Relaxed structures: Si0.875Sn0.125/Si0.5625Ge0.4375 on Si(110)

Each layer is strained to the substrate's lattice, and an alloy is one quasirandom cell.

A superlattice of the two layers (Ge28Si92Sn8), relaxed in r2SCAN:
128
Lattice="7.682 0 0 0 10.864 0 0 0 31.6994" pbc="T T T"
Si 1.909 4.098 0.973
Si 5.766 4.077 1.011
Si 7.662 5.43 1.011
Si 1.905 9.498 1.013
Si 5.767 9.498 0.961
Si 3.847 10.819 1.03
Si 7.666 10.858 1.024
Si 3.853 5.416 1.066
Si 1.924 2.615 2.766
Si 3.865 1.365 2.9
Si 7.645 1.378 2.936
Si 7.629 6.797 2.912
Si 1.916 8.055 2.864
Si 5.752 8.214 2.914
Si 5.741 2.756 2.951
Si 3.879 6.789 2.984
Si 7.575 5.404 4.781
Si 5.742 9.672 4.773
Si 3.917 0.205 4.924
Si 7.603 0.162 4.948
Sn 1.942 3.972 4.889
Sn 1.94 9.513 4.946
Si 5.722 4.042 4.951
Si 3.922 5.521 4.973
Sn 5.667 8.332 6.912
Si 3.875 1.364 6.997
Si 7.642 1.356 6.999
Si 5.761 2.765 6.983
Sn 0.062 6.66 6.956
Si 3.793 6.691 7.004
Si 1.914 2.647 7.068
Si 2.039 8.159 7.083
Si 0.001 0.022 8.969
Si 3.852 0.039 8.979
Si 1.936 4.029 8.978
Si 5.74 4.03 8.973
Si 3.854 5.4 8.97
Si 1.942 9.522 8.974
Si 7.666 5.308 9.078
Si 5.757 9.609 9.062
Si 1.937 2.63 10.819
Si 1.923 8.072 10.825
Si 3.852 1.37 10.898
Si 7.668 1.386 10.901
Si 5.736 2.732 10.925
Si 3.874 6.787 10.894
Si 7.645 6.791 10.893
Si 5.756 8.198 10.907
Si 7.577 5.438 12.791
Si 5.753 9.645 12.778
Si 7.608 0.145 12.902
Si 3.92 0.169 12.893
Sn 1.936 4.005 12.921
Si 5.734 4.059 12.904
Si 3.929 5.533 12.898
Sn 1.936 9.487 12.939
Si 7.638 1.345 14.946
Si 3.887 1.382 14.933
Si 5.776 2.773 14.932
Si 3.803 6.703 14.926
Sn 5.675 8.34 14.936
Sn 0.049 6.645 14.996
Si 1.908 2.626 15.069
Si 2.031 8.138 15.081
Si 0.037 0.053 16.94
Ge 3.846 5.358 16.897
Si 1.923 9.532 16.945
Ge 3.823 0.091 16.973
Si 1.913 3.976 16.998
Si 5.769 3.97 16.965
Si 7.676 5.272 17.104
Ge 5.789 9.597 17.141
Si 0.013 1.329 18.927
Si 5.772 2.66 18.914
Si 7.678 6.718 18.949
Ge 3.85 6.775 18.884
Ge 1.878 8.165 18.9
Si 3.844 1.377 18.966
Ge 1.922 2.728 19.017
Si 5.805 8.102 18.973
Si 7.676 0.044 20.906
Ge 5.808 4.028 20.894
Ge 3.827 5.418 20.902
Si 0.021 5.452 20.919
Ge 1.879 9.49 20.939
Ge 5.81 9.454 20.938
Ge 3.854 10.861 20.893
Si 1.885 4.078 20.968
Si 0.003 1.344 22.879
Ge 3.841 1.395 22.883
Si 1.878 2.741 22.893
Si 5.806 2.719 22.899
Ge 0.001 6.756 22.916
Ge 3.844 6.814 22.889
Si 1.903 8.169 22.919
Si 5.782 8.151 22.915
Si 0.022 0.031 24.845
Si 1.885 4.048 24.839
Ge 3.848 5.379 24.848
Si 1.886 9.509 24.834
Ge 3.822 0.005 24.879
Si 5.797 4.02 24.851
Si 7.675 5.399 24.882
Ge 5.802 9.483 24.874
Si 7.667 1.322 26.816
Si 3.858 1.377 26.818
Ge 1.906 2.72 26.818
Si 5.778 2.691 26.792
Si 7.662 6.724 26.816
Ge 3.858 6.782 26.829
Si 5.806 8.122 26.829
Ge 1.871 8.15 26.79
Ge 3.848 0.036 28.775
Si 7.673 0.063 28.805
Ge 5.796 4.013 28.795
Si 1.885 4.051 28.796
Si 0.017 5.428 28.767
Ge 3.82 5.407 28.826
Ge 1.883 9.514 28.8
Ge 5.798 9.482 28.787
Si 1.882 2.757 30.747
Ge 0.005 6.772 30.742
Si 0.005 1.352 30.785
Ge 3.826 1.378 30.804
Si 5.79 2.71 30.802
Ge 3.832 6.804 30.818
Si 1.907 8.187 30.774
Si 5.77 8.156 30.756
